Relaxed structures: Cu4Al with Pt on 2 of 16 Cu sites and Pb on 1 of 4 Al sites

The cell and atoms relaxed within their starting symmetry. The learned potential PET-MAD chose the sites of any additives.

The crystal (Al3Cu14PbPt2), relaxed in r2SCAN:
20
Lattice="6.3719 0.0404 0.0181 0.0404 6.4151 0.0221 0.0185 0.022 6.444" pbc="T T T"
Pb 0.34 0.302 0.289
Cu 5.388 4.459 0.353
Pt 1.328 2.968 0.846
Cu 5.094 2.069 1.245
Cu 2.935 0.835 1.388
Cu 3.539 4.053 1.987
Cu 1.341 5.208 2.115
Cu 5.104 6.09 2.507
Al 6.025 3.631 2.808
Cu 0.703 1.257 3.009
Pt 4.139 1.931 3.632
Al 2.869 6.109 3.678
Cu 2.004 3.538 3.944
Cu 0.397 5.456 4.413
Cu 4.453 4.511 4.467
Cu 2 1.351 5.132
Cu 6.199 2.748 5.152
Cu 4.308 0.31 5.695
Al 3.593 2.852 6.033
Cu 2.549 5.098 6.149
